Relaxed structures from a DFT study of Cl on N's site in a stack of amorphous HfO2 between TiN(001) electrodes with 5.2 more O per nm²

They can include metastable forms and reference structures, such as a clean host or a free molecule. Learned potentials proposed many of the starting structures, and made any amorphous part.

A periodic cell (ClHf53N64O118Ti65), relaxed in r2SCAN:
301
Lattice="10.79 0 0 0 10.79 0 0.7237 -0.3621 28.615" pbc="T T T"
Ti 10.059 3.153 0.045
Ti 3.431 3.969 0.004
N 2.068 10.233 0.001
Ti 4.319 10.696 0.015
N 3.865 1.932 0.114
N 9.653 5.234 0.073
N 2.973 6.091 0.096
N 7.18 6.903 0.122
Ti 2.474 8.178 0.054
N 8.828 9.389 0.12
N 6.318 0.277 0.197
N 10.441 1.113 0.214
N 7.96 2.75 0.216
N 1.328 3.567 0.175
N 5.519 4.433 0.169
N 0.487 7.734 0.155
N 4.733 8.596 0.158
N 3.415 4.011 2.146
Ti 6.362 0.307 2.234
N 8.389 0.687 2.205
Ti 10.417 1.061 2.228
N 1.747 1.517 2.166
Ti 3.865 1.943 2.196
N 5.907 2.345 2.192
Ti 7.942 2.756 2.211
N 10.043 3.179 2.19
Ti 1.351 3.571 2.224
Ti 5.502 4.407 2.219
N 7.577 4.84 2.189
Ti 9.63 5.271 2.239
N 0.916 5.666 2.186
Ti 2.991 6.082 2.197
N 5.079 6.512 2.177
Ti 7.176 6.911 2.228
N 9.219 7.327 2.188
Ti 0.46 7.779 2.203
N 2.568 8.172 2.154
Ti 4.684 8.583 2.195
N 6.751 8.993 2.188
Ti 8.839 9.405 2.207
N 0.076 9.825 2.222
Ti 2.093 10.248 2.187
N 4.23 10.654 2.164
N 6.314 0.282 4.325
N 10.46 1.119 4.335
Ti 1.756 1.54 4.294
N 3.826 1.939 4.318
Ti 5.895 2.333 4.334
N 7.966 2.768 4.348
Ti 10.046 3.186 4.307
N 1.328 3.599 4.331
Ti 3.391 4.007 4.252
N 5.485 4.428 4.298
Ti 7.584 4.829 4.337
N 9.637 5.261 4.313
Ti 0.914 5.665 4.337
N 2.99 6.091 4.311
Ti 5.064 6.527 4.332
N 7.149 6.92 4.312
N 0.493 7.755 4.306
Ti 2.579 8.174 4.305
N 4.65 8.592 4.285
Ti 6.725 9.011 4.343
N 8.802 9.422 4.314
N 2.151 10.251 4.284
Ti 4.23 10.656 4.297
Ti 8.38 0.723 4.357
Ti 9.217 7.328 4.356
Ti 10.866 9.841 4.365
Ti 5.443 4.404 6.284
Ti 6.312 0.308 6.397
Ti 10.439 1.159 6.424
N 10.032 3.194 6.44
N 3.416 4.013 6.361
Ti 9.642 5.221 6.394
Ti 2.996 6.022 6.448
Ti 7.151 6.914 6.421
Ti 0.482 7.791 6.399
N 2.555 8.186 6.421
Ti 4.625 8.606 6.356
Ti 8.805 9.453 6.407
Ti 2.134 10.316 6.383
N 4.23 10.661 6.423
N 8.38 0.72 6.494
N 1.753 1.552 6.473
Ti 3.836 1.983 6.484
N 5.883 2.361 6.503
Ti 7.936 2.773 6.506
Ti 1.392 3.574 6.464
N 7.547 4.845 6.507
N 0.92 5.67 6.461
N 5.058 6.51 6.454
N 9.217 7.347 6.479
N 6.72 9.009 6.48
N 10.868 9.863 6.479
N 2.133 10.298 8.445
N 10.496 1.16 8.536
N 3.846 1.787 8.461
N 7.927 2.787 8.528
N 1.238 3.579 8.479
N 9.664 5.272 8.532
Ti 0.939 5.564 8.546
N 2.954 6.199 8.495
Ti 4.998 6.748 8.519
N 7.151 6.912 8.472
N 0.49 7.814 8.534
Ti 2.452 8.209 8.489
N 4.603 8.626 8.51
N 8.801 9.44 8.539
N 6.314 0.237 8.564
Ti 9.233 7.407 8.598
Ti 6.782 9.03 8.598
Ti 10.88 9.948 8.616
Ti 7.767 4.913 8.698
Ti 4.146 10.606 8.688
Ti 8.412 0.728 8.801
Ti 1.825 1.654 8.788
Cl 5.277 4.375 8.786
Ti 5.8 2.039 8.924
Ti 10.053 3.158 8.893
O 4.781 6.637 10.437
O 2.566 8.035 10.445
O 1.036 5.824 10.486
O 6.513 8.728 10.528
O 11.026 9.876 10.524
O 4.141 10.544 10.544
O 8.529 0.899 10.559
O 10.019 3.442 10.622
O 7.649 4.929 10.626
O 9.359 7.326 10.561
O 2.021 1.539 10.723
O 5.424 2.326 10.732
Ti 3.003 5.881 10.767
Hf 4.5 8.652 11.041
O 3.777 4.291 11.126
Hf 0.572 7.919 11.256
Hf 5.964 4.272 11.604
Hf 9.651 5.213 11.62
Hf 7.957 8.358 11.932
Hf 1.06 0.241 12.02
Hf 3.718 2.092 12.074
Hf 8.459 1.296 12.493
O 7.433 10.332 12.457
O 7.259 2.896 12.569
O 2.933 6.507 12.552
O 10.917 6.535 12.65
O 1.613 9.123 12.616
O 9.745 8.839 12.68
O 5.589 5.788 12.838
O 8.335 6.423 12.845
O 10.462 1.33 12.931
O 4.524 8.946 12.959
O 2.388 3.373 13.081
O 2.616 0.764 13.18
O 10 4.143 13.215
O 4.838 3.468 13.254
O 5.028 1.042 13.642
O 6.966 8.21 13.723
Hf 3.482 5.079 13.887
Hf 9.795 7.394 14.149
Hf 6.157 10.075 14.081
Hf 0.689 3.288 14.189
Hf 2.838 8.589 14.21
O 7.574 1.04 14.498
Hf 6.312 2.699 14.547
Hf 6.688 6.238 14.458
O 7.441 4.387 14.754
O 0.849 7.765 14.938
O 1.645 4.911 14.963
Hf 3.369 0.874 15.23
O 4.958 5.15 15.319
O 3.264 6.934 15.324
O 4.421 9.774 15.251
O 1.931 10.054 15.267
O 9.286 8.833 15.499
O 1.749 2.049 15.59
O 8.605 6.415 15.566
O 10.135 0.611 15.87
O 10.2 3.256 15.856
O 4.817 2.302 15.95
O 6.875 9.89 16.033
O 6.237 7.276 16.216
Hf 11.033 9.517 16.288
Hf 8.751 4.475 16.396
O 7.426 2.654 16.493
Hf 1.427 6.434 16.511
Hf 8.251 0.672 16.57
Hf 4.617 6.323 17.079
Hf 7.933 8.161 17.077
O 3.567 0.352 17.22
Hf 11.212 1.942 17.172
O 10.554 5.468 17.17
Hf 5.103 9.74 17.32
O 0.659 7.982 17.508
O 3.999 8.177 17.615
Hf 5.734 2.706 17.759
O 2.774 5.756 17.848
O 9.029 9.841 17.761
O 0.823 0.009 17.855
O 6.495 0.727 17.942
O 5.824 4.719 17.896
O 9.404 1.619 18.157
O 8.248 6.64 18.323
O 8.467 4.27 18.357
O 6.524 8.785 18.501
O 1.777 2.174 18.648
Hf 2.674 0.364 19.062
Hf 10.02 5.827 19.103
O 4.554 1.984 19.256
O 4.949 6.454 19.376
O 4.58 10.173 19.448
Hf 10.112 10.455 19.44
O 10.733 3.89 19.452
Hf 6.915 5.46 19.625
O 6.858 2.791 19.659
Hf 8.928 2.814 19.876
O 9.698 8.378 19.894
Hf 6.314 0.614 20.008
Hf 2.952 6.076 20.01
O 0.957 6.518 19.991
O 1.335 9.868 19.997
O 2.979 4.073 20.134
O 8.346 0.621 20.347
Hf 5.28 8.316 20.295
O 10.622 1.48 20.496
O 8.714 5.037 20.637
O 7.174 7.26 20.613
Hf 1.318 2.917 20.662
O 3.094 7.987 20.783
O 2.698 1.296 20.879
Hf 4.486 3.009 21.036
Hf 0.801 8.284 21.097
O 5.691 4.625 21.337
O 6.459 9.722 21.283
Hf 8.519 8.461 21.637
O 10.194 9.876 21.613
O 5.561 1.412 21.758
O 8.931 2.853 21.974
O 0.607 4.294 22.043
O 3.003 5.887 22.128
O 9.907 7.114 22.13
O 5.241 7.381 22.17
Hf 9.605 0.942 22.377
O 3.909 9.965 22.416
O 3.029 2.98 22.542
Hf 9.457 4.973 22.667
Hf 2.748 0.783 22.884
O 0.734 1.418 22.99
O 1.428 8.349 23.031
O 8.157 10.304 22.966
Hf 3.494 7.84 23.083
Hf 5.835 -0.172 23.173
Hf 5.881 5.583 23.182
O 7.746 5.96 23.2
Hf 2.023 4.726 23.47
O 4.249 1.151 24.214
O 10.9 5.732 24.189
O 6.429 3.75 24.26
O 6.85 1.102 24.424
O 9.314 3.863 24.415
O 3.964 4.507 24.389
O 6.581 9.178 24.449
O 9.467 1.168 24.53
O 1.859 -0.054 24.566
O 2.424 6.598 24.605
O 4.969 6.798 24.574
O 9.653 8.819 24.582
O 4.021 9.077 24.692
Hf 11.224 7.712 24.77
O 1.244 3.357 24.853
Hf 4.875 2.827 25.126
Hf 8.315 10.164 25.132
Hf 11.418 1.473 25.216
Hf 7.938 2.614 25.258
Hf 10.495 4.621 25.955
Hf 5.577 8.275 25.957
Hf 3.676 5.78 26.072
Hf 2.943 9.931 26.112
O 1.22 8.829 26.359
O 6.242 2.528 26.578
O 10.156 6.68 26.555
O 10.23 -0.215 26.738
O 8.092 0.983 26.735
O 2.255 1.064 26.726
O 8.475 4.234 26.718
O 1.679 5.266 26.744
O 7.5 8.825 26.728
O 10.619 2.679 26.788
O 4.026 3.792 26.754
O 5.682 6.264 26.795
O 3.582 7.807 26.81
O 4.936 10.158 26.781
Ti 11.34 9.562 28.049
Ti 9.119 0.402 28.219
Ti 6.702 1.928 28.261
Ti 9.976 6.9 28.361
Ti 8.266 4.456 28.505
Ti 2.427 1.17 28.573
Ti 1.648 5.269 28.579
Ti 5.871 6.136 28.594
Ti 7.505 8.644 28.556

A periodic cell (ClHf53N64O118Ti65), relaxed in r2SCAN:
301
Lattice="10.79 0 0 0 10.79 0 0.7237 -0.3621 28.615" pbc="T T T"
Ti 10.072 3.15 0.043
N 2.075 10.228 0.003
Ti 4.315 10.685 0.012
N 3.868 1.924 0.106
N 9.661 5.227 0.071
N 2.981 6.088 0.089
N 7.188 6.896 0.119
Ti 2.479 8.173 0.05
N 4.739 8.591 0.147
N 8.834 9.388 0.115
N 6.327 0.269 0.189
N 10.447 1.104 0.217
N 7.969 2.741 0.217
N 1.333 3.559 0.18
N 5.526 4.425 0.157
N 0.493 7.732 0.154
N 3.424 3.999 2.146
N 2.578 8.166 2.149
Ti 6.367 0.292 2.209
N 8.399 0.674 2.228
Ti 10.424 1.054 2.228
N 1.756 1.504 2.167
Ti 3.875 1.925 2.186
N 5.918 2.33 2.165
Ti 7.961 2.737 2.203
N 10.052 3.165 2.195
Ti 1.359 3.567 2.239
Ti 5.514 4.394 2.212
N 7.589 4.827 2.186
Ti 9.638 5.259 2.241
N 0.927 5.659 2.178
Ti 2.995 6.08 2.2
N 5.088 6.502 2.167
Ti 7.189 6.906 2.219
N 9.228 7.321 2.183
Ti 0.47 7.767 2.206
Ti 4.69 8.579 2.19
N 6.761 8.986 2.182
Ti 8.847 9.398 2.206
N 0.083 9.816 2.232
Ti 2.107 10.233 2.193
N 4.243 10.644 2.154
N 6.322 0.264 4.344
N 10.466 1.097 4.344
Ti 1.76 1.506 4.296
N 3.831 1.927 4.31
Ti 5.912 2.318 4.296
N 7.982 2.75 4.349
Ti 10.056 3.154 4.319
N 1.34 3.584 4.325
Ti 3.409 3.985 4.263
N 5.497 4.41 4.264
Ti 7.592 4.816 4.343
N 9.652 5.248 4.31
Ti 0.923 5.663 4.316
N 3 6.078 4.292
Ti 5.08 6.505 4.315
N 7.159 6.911 4.3
N 0.507 7.749 4.315
Ti 2.596 8.172 4.298
N 4.663 8.582 4.288
Ti 6.732 8.991 4.328
N 8.807 9.404 4.323
N 2.168 10.237 4.298
Ti 4.248 10.66 4.274
Ti 8.383 0.689 4.4
Ti 9.221 7.336 4.353
Ti 10.873 9.834 4.377
Ti 5.475 4.342 6.239
Ti 10.477 1.117 6.448
N 1.744 1.524 6.438
N 5.899 2.336 6.363
Ti 1.357 3.569 6.384
N 3.419 3.992 6.444
Ti 9.687 5.238 6.373
Ti 2.977 6.038 6.397
N 5.076 6.484 6.425
Ti 7.175 6.892 6.4
Ti 0.515 7.772 6.41
N 2.585 8.173 6.44
Ti 4.655 8.628 6.367
Ti 8.774 9.423 6.434
Ti 2.19 10.282 6.409
N 4.244 10.669 6.437
Ti 6.276 0.324 6.519
N 8.377 0.685 6.533
Ti 3.839 1.936 6.505
Ti 7.964 2.739 6.529
N 10.068 3.175 6.482
N 7.579 4.821 6.491
N 0.933 5.669 6.456
N 9.236 7.343 6.478
N 6.725 8.979 6.47
N 10.884 9.833 6.5
N 2.978 6.033 8.421
Ti 5.018 6.617 8.449
N 6.347 0.13 8.516
N 10.49 1.115 8.53
N 3.644 1.931 8.457
N 9.678 5.291 8.489
N 7.168 6.872 8.465
Ti 2.619 8.231 8.547
N 4.631 8.586 8.481
N 2.208 10.259 8.489
N 8.096 2.775 8.61
N 1.325 3.579 8.578
Cl 5.558 4.073 8.62
Ti 7.83 4.914 8.56
Ti 9.199 7.43 8.619
N 0.537 7.799 8.574
N 8.771 9.415 8.584
Ti 10.889 9.874 8.636
Ti 8.325 0.63 8.66
Ti 0.934 5.701 8.67
Ti 6.67 8.914 8.73
Ti 1.746 1.469 8.839
Ti 10.139 3.138 8.806
Ti 4.332 0.05 8.949
Ti 3.182 3.91 8.916
O 4.903 6.183 10.283
O 0.689 5.808 10.499
O 2.679 8.049 10.46
O 11.055 9.84 10.543
O 8.531 0.902 10.647
O 9.796 3.408 10.581
O 9.307 7.428 10.574
O 6.296 8.45 10.593
O 4.303 0.348 10.674
O 1.935 1.501 10.706
Ti 7.818 2.66 10.692
O 3.711 3.781 10.699
O 7.6 4.747 10.681
O 6.005 2.586 10.911
Hf 0.711 7.878 11.155
Hf 5.607 4.616 11.334
Hf 9.695 5.322 11.609
Hf 4.366 7.671 11.557
Hf 7.835 8.333 11.887
Hf 3.952 2.001 11.967
Hf 1.184 0.199 12.052
O 7.117 10.234 12.32
O 1.594 9.086 12.635
Hf 8.701 0.635 12.733
O 7.868 2.477 12.66
O 5.564 6.212 12.681
O 10.836 6.793 12.666
O 8.331 6.47 12.807
O 3.017 6.764 12.835
O 9.464 9.25 12.791
O 10.662 1.302 13.03
O 4.512 8.993 13.022
O 2.554 3.392 13.132
O 5.06 3.669 13.073
O 10.221 4.265 13.129
O 2.743 0.774 13.16
O 5.136 1.128 13.581
O 7.061 8.225 13.833
Hf 3.377 5.147 13.97
Hf 0.756 3.227 14.104
Hf 9.669 7.591 14.143
Hf 6.072 10.008 14.084
Hf 2.798 8.604 14.256
Hf 6.485 2.62 14.373
O 7.616 0.781 14.519
Hf 6.662 6.255 14.461
O 7.435 4.409 14.637
O 1.639 4.916 14.993
O 0.747 7.818 14.979
Hf 3.387 0.954 15.21
O 4.927 5.285 15.247
O 4.375 9.844 15.284
O 1.889 10.116 15.265
O 8.603 6.442 15.523
O 3.179 7.018 15.49
O 1.772 2.082 15.608
O 9.232 8.935 15.587
O 4.901 2.361 15.826
O 10.224 3.278 15.769
O 10.132 0.634 15.876
O 6.804 9.853 16.099
O 6.236 7.253 16.24
Hf 8.771 4.477 16.326
Hf 11.037 9.55 16.327
O 7.466 2.622 16.352
Hf 1.362 6.463 16.526
Hf 8.243 0.617 16.591
Hf 4.567 6.384 17.1
Hf 7.885 8.191 17.123
O 3.574 0.455 17.215
Hf 11.188 1.985 17.152
O 10.505 5.47 17.167
Hf 5.083 9.815 17.353
O 0.621 8.002 17.554
Hf 5.744 2.732 17.675
O 4.018 8.235 17.694
O 5.786 4.737 17.847
O 8.997 9.87 17.827
O 0.816 0.05 17.867
O 6.501 0.775 17.938
O 2.724 5.8 17.874
O 9.392 1.651 18.147
O 8.438 4.273 18.284
O 8.207 6.656 18.341
O 6.506 8.831 18.54
O 1.747 2.22 18.637
Hf 2.654 0.417 19.052
Hf 9.987 5.857 19.098
O 4.556 2.059 19.204
O 10.707 3.925 19.445
O 4.931 6.465 19.373
O 4.564 10.242 19.458
Hf 10.106 10.492 19.463
O 6.846 2.85 19.641
Hf 6.881 5.46 19.599
Hf 8.909 2.848 19.857
O 9.682 8.393 19.902
Hf 6.302 0.663 20.01
Hf 2.922 6.106 20.011
O 0.925 6.538 20.006
O 1.328 9.905 20.007
O 2.952 4.107 20.128
Hf 5.259 8.347 20.287
O 8.33 0.671 20.356
O 10.609 1.513 20.498
O 8.687 5.049 20.607
O 7.147 7.271 20.615
Hf 1.298 2.956 20.65
O 3.072 8.013 20.782
O 2.697 1.341 20.859
Hf 4.465 3.04 21.003
Hf 0.782 8.311 21.096
O 5.668 4.648 21.33
O 6.439 9.757 21.276
Hf 8.494 8.463 21.63
O 10.17 9.903 21.608
O 5.535 1.446 21.746
O 8.916 2.888 21.967
O 0.589 4.318 22.039
O 2.988 5.909 22.131
O 9.887 7.128 22.133
O 5.222 7.409 22.166
Hf 9.581 0.972 22.375
O 3.887 9.992 22.408
O 3.006 3.006 22.527
Hf 9.439 4.987 22.66
Hf 2.732 0.812 22.869
O 0.715 1.425 22.99
O 1.409 8.363 23.03
O 8.142 10.324 22.966
Hf 3.476 7.857 23.078
Hf 5.814 -0.154 23.168
Hf 5.867 5.602 23.171
O 7.732 5.98 23.188
Hf 2.012 4.737 23.465
O 4.232 1.172 24.2
O 10.891 5.74 24.186
O 6.425 3.778 24.26
O 6.823 1.135 24.411
O 9.303 3.881 24.411
O 3.952 4.513 24.387
O 6.568 9.2 24.445
O 9.452 1.184 24.529
O 1.859 -0.041 24.56
O 2.414 6.611 24.607
O 4.96 6.808 24.568
O 9.643 8.828 24.585
O 4.021 9.091 24.68
O 1.229 3.361 24.848
Hf 11.213 7.716 24.768
Hf 4.879 2.834 25.116
Hf 8.305 10.171 25.122
Hf 11.409 1.472 25.213
Hf 7.93 2.628 25.254
Hf 10.496 4.622 25.952
Hf 5.575 8.28 25.953
Hf 3.672 5.785 26.065
Hf 2.942 9.936 26.104
O 1.218 8.835 26.356
O 6.239 2.533 26.576
O 10.162 6.68 26.556
O 10.234 -0.203 26.73
O 8.086 0.988 26.73
O 2.251 1.063 26.727
O 8.478 4.228 26.72
O 1.682 5.262 26.744
O 7.5 8.821 26.718
O 10.625 2.68 26.792
O 4.023 3.791 26.75
O 5.682 6.262 26.786
O 3.58 7.811 26.803
O 4.934 10.16 26.773
Ti 11.346 9.561 28.046
Ti 9.123 0.4 28.206
Ti 6.704 1.924 28.258
Ti 9.99 6.894 28.364
Ti 8.27 4.453 28.504
Ti 7.515 8.633 28.549
Ti 2.436 1.165 28.572
Ti 4.161 3.603 28.605
Ti 1.659 5.261 28.58
Ti 5.869 6.128 28.585

A periodic cell (Hf53N65O118Ti65), relaxed in r2SCAN:
301
Lattice="10.79 0 0 0 10.79 0 0.7237 -0.3621 28.615" pbc="T T T"
Ti 3.432 3.953 0.012
N 2.07 10.22 0.02
Ti 4.312 10.683 0.036
N 3.865 1.922 0.123
Ti 10.053 3.139 0.051
N 9.651 5.222 0.083
N 2.973 6.081 0.114
N 7.177 6.892 0.131
Ti 2.463 8.165 0.064
N 8.823 9.374 0.132
N 6.313 0.267 0.209
N 10.433 1.098 0.222
N 7.956 2.739 0.224
N 1.328 3.553 0.188
N 5.515 4.416 0.183
N 0.487 7.723 0.168
N 4.733 8.579 0.177
Ti 6.358 0.281 2.244
N 8.385 0.671 2.217
Ti 10.417 1.049 2.24
N 1.746 1.501 2.179
Ti 3.867 1.929 2.216
N 5.904 2.333 2.219
Ti 7.938 2.734 2.229
N 10.042 3.163 2.197
Ti 1.346 3.557 2.237
N 3.417 3.996 2.165
Ti 5.503 4.397 2.222
N 7.57 4.825 2.199
Ti 9.631 5.253 2.249
N 0.916 5.651 2.198
Ti 2.99 6.067 2.219
N 5.079 6.49 2.198
Ti 7.173 6.903 2.246
N 9.218 7.313 2.199
Ti 0.455 7.76 2.222
N 2.568 8.157 2.171
Ti 4.681 8.571 2.209
N 6.747 8.979 2.204
Ti 8.835 9.395 2.227
N 0.074 9.809 2.24
Ti 2.092 10.23 2.208
N 4.231 10.637 2.181
N 6.308 0.27 4.348
N 10.455 1.099 4.349
Ti 1.752 1.517 4.308
N 3.822 1.924 4.337
Ti 10.038 3.168 4.313
N 1.331 3.581 4.342
Ti 3.408 3.991 4.276
Ti 7.568 4.813 4.338
N 9.632 5.243 4.327
Ti 0.921 5.651 4.343
N 2.993 6.07 4.335
N 7.146 6.901 4.323
N 0.496 7.738 4.325
Ti 2.585 8.156 4.336
N 4.65 8.565 4.322
N 8.798 9.401 4.332
N 2.155 10.233 4.306
Ti 4.23 10.645 4.305
Ti 8.375 0.697 4.37
Ti 5.888 2.337 4.364
N 7.963 2.753 4.354
N 5.484 4.409 4.352
Ti 5.063 6.483 4.356
Ti 9.217 7.312 4.367
Ti 6.716 8.989 4.363
Ti 10.868 9.822 4.378
Ti 6.294 0.298 6.449
Ti 10.441 1.139 6.45
N 10.029 3.172 6.442
N 3.408 3.987 6.384
Ti 9.642 5.205 6.418
Ti 7.157 6.889 6.415
Ti 0.485 7.766 6.425
N 2.563 8.157 6.446
Ti 4.642 8.575 6.428
Ti 8.787 9.437 6.429
Ti 2.154 10.296 6.413
N 4.233 10.636 6.442
N 8.374 0.7 6.504
N 1.745 1.529 6.481
Ti 3.813 1.976 6.501
N 5.881 2.343 6.514
Ti 7.954 2.756 6.484
Ti 1.367 3.553 6.476
Ti 5.452 4.376 6.493
N 7.564 4.829 6.474
N 0.918 5.653 6.473
Ti 3 5.979 6.481
N 5.062 6.476 6.477
N 9.219 7.331 6.489
N 6.715 8.987 6.498
N 10.867 9.841 6.494
N 10.49 1.14 8.531
N 3.819 1.799 8.464
N 7.928 2.776 8.524
N 1.201 3.559 8.488
N 9.652 5.255 8.504
N 2.95 6.123 8.518
Ti 5.093 6.403 8.549
N 7.153 6.893 8.474
N 0.498 7.79 8.54
Ti 2.51 8.194 8.496
N 4.618 8.569 8.532
N 8.779 9.422 8.55
N 2.154 10.272 8.46
N 6.29 0.282 8.551
N 5.631 4.447 8.581
Ti 0.916 5.536 8.553
Ti 9.226 7.369 8.615
Ti 6.74 8.975 8.611
Ti 10.869 9.924 8.637
Ti 7.609 4.858 8.722
Ti 8.327 0.713 8.809
Ti 1.822 1.623 8.797
Ti 5.764 2.378 8.829
Ti 4.226 10.639 8.751
Ti 10.017 3.146 8.899
O 2.59 7.977 10.441
O 8.541 0.895 10.548
O 0.995 5.794 10.484
O 4.832 6.478 10.46
O 6.524 8.674 10.54
O 11.036 9.861 10.528
O 5.41 2.42 10.649
O 9.968 3.432 10.627
O 7.641 4.963 10.625
O 9.366 7.328 10.567
O 4.18 10.489 10.573
O 2.008 1.514 10.719
Ti 2.962 5.812 10.698
O 3.688 4.21 10.998
Hf 4.519 8.559 11.032
Hf 0.591 7.904 11.261
Hf 5.839 4.41 11.448
Hf 9.627 5.223 11.617
Hf 7.986 8.406 11.943
Hf 1.05 0.238 12.037
Hf 3.723 2.119 12.048
O 7.448 10.375 12.438
Hf 8.448 1.375 12.465
O 7.228 2.942 12.516
O 2.936 6.447 12.5
O 1.643 9.116 12.604
O 10.919 6.533 12.652
O 9.787 8.859 12.682
O 5.594 5.841 12.828
O 8.343 6.462 12.848
O 10.464 1.367 12.928
O 4.534 8.931 12.941
O 2.385 3.383 13.081
O 2.61 0.781 13.171
O 4.824 3.538 13.159
O 9.985 4.151 13.208
O 5.019 1.093 13.589
O 6.987 8.26 13.722
Hf 3.458 5.1 13.9
Hf 6.163 10.124 14.05
Hf 0.674 3.289 14.173
Hf 9.811 7.408 14.151
Hf 2.852 8.62 14.21
Hf 6.699 6.269 14.427
O 7.56 1.098 14.469
Hf 6.301 2.776 14.471
O 7.464 4.425 14.731
O 0.865 7.786 14.936
O 1.625 4.924 14.963
Hf 3.367 0.912 15.208
O 4.426 9.82 15.219
O 4.974 5.147 15.306
O 3.272 6.934 15.293
O 1.933 10.08 15.259
O 9.295 8.857 15.489
O 1.743 2.071 15.586
O 8.619 6.444 15.568
O 10.195 3.278 15.848
O 10.133 0.635 15.861
O 4.814 2.335 15.903
O 6.878 9.925 16.006
O 6.241 7.299 16.195
Hf 11.035 9.541 16.282
Hf 8.749 4.499 16.389
Hf 8.244 0.712 16.544
O 7.421 2.692 16.474
Hf 1.426 6.45 16.508
Hf 4.626 6.34 17.053
Hf 7.936 8.186 17.06
O 3.573 0.381 17.203
Hf 11.207 1.968 17.166
O 10.56 5.484 17.173
Hf 5.103 9.762 17.296
O 0.656 8.002 17.501
O 3.993 8.199 17.56
Hf 5.725 2.725 17.72
O 0.821 0.033 17.849
O 2.783 5.778 17.838
O 9.024 9.868 17.751
O 6.494 0.755 17.918
O 5.821 4.737 17.888
O 9.4 1.646 18.147
O 8.247 6.666 18.314
O 8.467 4.298 18.355
O 6.518 8.808 18.481
O 1.777 2.195 18.641
Hf 2.677 0.385 19.047
Hf 10.018 5.852 19.1
O 4.556 2.004 19.237
O 4.952 6.486 19.359
O 4.58 10.187 19.431
Hf 10.111 10.473 19.429
O 10.731 3.91 19.453
O 6.855 2.81 19.644
Hf 6.917 5.478 19.61
Hf 8.925 2.833 19.869
O 9.705 8.388 19.886
Hf 6.316 0.638 19.983
Hf 2.96 6.094 19.999
O 0.965 6.535 19.984
O 1.338 9.885 19.987
O 2.981 4.092 20.126
O 8.347 0.643 20.338
Hf 5.287 8.338 20.292
O 10.624 1.495 20.491
O 8.711 5.054 20.635
O 7.177 7.28 20.604
Hf 1.32 2.932 20.652
O 3.099 8.003 20.779
O 2.703 1.306 20.871
Hf 4.491 3.025 21.017
Hf 0.81 8.301 21.087
O 5.691 4.644 21.327
O 6.469 9.746 21.266
Hf 8.527 8.468 21.63
O 10.194 9.89 21.604
O 5.566 1.43 21.741
O 8.935 2.867 21.972
O 0.608 4.304 22.041
O 3.007 5.9 22.126
O 9.915 7.125 22.126
O 5.248 7.396 22.169
Hf 9.609 0.955 22.374
O 3.927 9.974 22.423
O 3.032 2.994 22.529
Hf 9.459 4.979 22.664
Hf 2.759 0.794 22.878
O 0.738 1.422 22.989
O 1.432 8.361 23.028
O 8.16 10.309 22.966
Hf 3.499 7.848 23.082
Hf 5.859 -0.148 23.153
Hf 5.888 5.594 23.176
O 7.751 5.974 23.195
Hf 2.028 4.734 23.463
O 4.264 1.168 24.201
O 10.898 5.738 24.192
O 6.434 3.766 24.264
O 6.863 1.121 24.415
O 9.315 3.87 24.417
O 3.961 4.509 24.393
O 9.474 1.169 24.536
O 6.567 9.205 24.459
O 1.875 -0.038 24.569
O 2.423 6.598 24.607
O 4.973 6.799 24.574
O 9.647 8.816 24.584
O 4 9.065 24.706
Hf 11.225 7.715 24.761
O 1.247 3.364 24.853
Hf 4.882 2.836 25.125
Hf 8.317 10.167 25.137
Hf 11.427 1.482 25.213
Hf 7.945 2.62 25.264
Hf 10.497 4.623 25.96
Hf 5.571 8.277 25.956
Hf 3.672 5.775 26.075
Hf 2.936 9.927 26.124
O 1.214 8.828 26.362
O 6.244 2.53 26.578
O 10.159 6.676 26.566
O 10.208 -0.234 26.748
O 8.084 0.98 26.743
O 2.245 1.056 26.741
O 8.478 4.23 26.729
O 7.495 8.816 26.734
O 10.622 2.677 26.791
O 4.026 3.789 26.763
O 1.68 5.26 26.757
O 5.676 6.258 26.803
O 3.577 7.797 26.826
O 4.928 10.147 26.796
Ti 11.327 9.554 28.053
Ti 9.109 0.391 28.231
Ti 6.7 1.917 28.257
Ti 9.976 6.889 28.371
Ti 8.268 4.446 28.519
Ti 2.424 1.159 28.587
Ti 1.649 5.254 28.593
Ti 5.865 6.132 28.6
Ti 7.508 8.626 28.561
